Relaxed structures from a DFT study of Ir(CO)3 adsorbed on Ir(211)

They can include metastable forms and reference structures, such as a clean host or a free molecule. Learned potentials proposed many of the starting structures, and made any amorphous part.

A slab (C3Ir73O3), relaxed in rev-vdW-DF2 with the first 36 atoms held:
79
Lattice="10.5678 0 0 -2.1136 10.3543 0 0 0 25" pbc="T T F"
Ir 9.511 0.863 6
Ir 7.397 2.589 6
Ir 5.284 4.314 6
Ir 3.17 6.04 6
Ir 1.057 7.766 6
Ir -1.057 9.492 6
Ir 3.523 0 6.788
Ir 1.409 1.726 6.788
Ir -0.705 3.451 6.788
Ir 7.75 5.177 6.788
Ir 5.636 6.903 6.788
Ir 3.523 8.629 6.788
Ir 5.988 0.863 7.575
Ir 3.875 2.589 7.575
Ir 1.761 4.314 7.575
Ir -0.352 6.04 7.575
Ir 8.102 7.766 7.575
Ir 5.988 9.492 7.575
Ir 0 0 8.363
Ir 8.454 1.726 8.363
Ir 6.341 3.451 8.363
Ir 4.227 5.177 8.363
Ir 2.114 6.903 8.363
Ir 0 8.629 8.363
Ir 2.466 0.863 9.151
Ir 0.352 2.589 9.151
Ir 8.806 4.314 9.151
Ir 6.693 6.04 9.151
Ir 4.579 7.766 9.151
Ir 2.466 9.492 9.151
Ir 7.045 0 9.938
Ir 4.932 1.726 9.938
Ir 2.818 3.451 9.938
Ir 0.705 5.177 9.938
Ir -1.409 6.903 9.938
Ir 7.045 8.629 9.938
Ir 9.501 0.84 10.711
Ir 7.394 2.562 10.7
Ir 5.267 4.293 10.718
Ir 3.145 6.031 10.7
Ir 1.037 7.751 10.711
Ir -1.069 9.477 10.717
Ir 1.391 1.701 11.461
Ir 9.849 3.426 11.458
Ir 7.722 5.151 11.469
Ir 5.616 6.871 11.469
Ir 3.5 8.61 11.458
Ir 1.388 10.332 11.461
Ir 5.992 0.875 12.257
Ir 3.877 2.591 12.267
Ir 1.772 4.32 12.257
Ir -0.348 6.05 12.26
Ir 8.098 7.761 12.262
Ir 5.997 9.498 12.26
Ir 0.002 0.004 13.143
Ir 8.46 1.726 13.125
Ir 6.364 3.442 13.091
Ir 4.213 5.198 13.091
Ir 2.112 6.909 13.125
Ir 0.003 8.631 13.143
Ir 2.452 0.846 13.792
Ir 0.351 2.577 13.778
Ir 8.813 4.297 13.779
Ir 6.678 6.022 13.835
Ir 4.561 7.769 13.779
Ir 2.454 9.488 13.778
Ir 0.626 5.125 14.5
Ir 9.111 6.831 14.503
Ir 6.984 8.567 14.503
Ir 4.896 10.267 14.499
Ir 4.922 1.634 14.577
Ir 2.73 3.425 14.577
Ir 5.265 4.291 15.472
C 5.727 2.458 16.259
C 3.378 4.386 16.255
C 6.085 5.289 16.83
O 6.237 2.038 17.236
O 2.863 4.809 17.229
O 6.566 5.873 17.701

A slab (C3Ir73O3), relaxed in rev-vdW-DF2 with the first 36 atoms held:
79
Lattice="10.5678 0 0 -2.1136 10.3543 0 0 0 25" pbc="T T F"
Ir 9.511 0.863 6
Ir 7.397 2.589 6
Ir 5.284 4.314 6
Ir 3.17 6.04 6
Ir 1.057 7.766 6
Ir -1.057 9.492 6
Ir 3.523 0 6.788
Ir 1.409 1.726 6.788
Ir -0.705 3.451 6.788
Ir 7.75 5.177 6.788
Ir 5.636 6.903 6.788
Ir 3.523 8.629 6.788
Ir 5.988 0.863 7.575
Ir 3.875 2.589 7.575
Ir 1.761 4.314 7.575
Ir -0.352 6.04 7.575
Ir 8.102 7.766 7.575
Ir 5.988 9.492 7.575
Ir 0 0 8.363
Ir 8.454 1.726 8.363
Ir 6.341 3.451 8.363
Ir 4.227 5.177 8.363
Ir 2.114 6.903 8.363
Ir 0 8.629 8.363
Ir 2.466 0.863 9.151
Ir 0.352 2.589 9.151
Ir 8.806 4.314 9.151
Ir 6.693 6.04 9.151
Ir 4.579 7.766 9.151
Ir 2.466 9.492 9.151
Ir 7.045 0 9.938
Ir 4.932 1.726 9.938
Ir 2.818 3.451 9.938
Ir 0.705 5.177 9.938
Ir -1.409 6.903 9.938
Ir 7.045 8.629 9.938
Ir 9.496 0.845 10.721
Ir 7.388 2.568 10.714
Ir 5.281 4.291 10.7
Ir 3.157 6.024 10.725
Ir 1.033 7.755 10.701
Ir -1.076 9.475 10.708
Ir 1.385 1.701 11.459
Ir 9.843 3.423 11.457
Ir 7.738 5.154 11.457
Ir 5.608 6.883 11.473
Ir 3.503 8.593 11.476
Ir 1.386 10.338 11.451
Ir 6 0.864 12.247
Ir 3.869 2.606 12.256
Ir 1.753 4.32 12.258
Ir -0.333 6.044 12.261
Ir 8.103 7.773 12.258
Ir 5.966 9.473 12.273
Ir 6.347 3.454 13.131
Ir 4.258 5.15 13.087
Ir 2.108 6.916 13.109
Ir 0.006 8.63 13.123
Ir -2.113 10.353 13.139
Ir 8.46 1.731 13.158
Ir 2.456 0.836 13.773
Ir 0.342 2.573 13.784
Ir 8.805 4.305 13.777
Ir 6.703 6.025 13.776
Ir 2.436 9.517 13.772
Ir 4.552 7.78 14.016
Ir 6.986 0.02 14.504
Ir 4.872 1.67 14.495
Ir 2.778 3.353 14.512
Ir 9.091 6.851 14.5
Ir 7.047 8.564 14.503
Ir 0.625 5.142 14.6
Ir 3.148 5.903 15.442
C 4.064 7.674 15.996
C 1.268 6.098 16.272
C 3.925 5.034 16.91
O 4.239 8.288 16.986
O 0.814 6.532 17.268
O 4.417 4.507 17.809
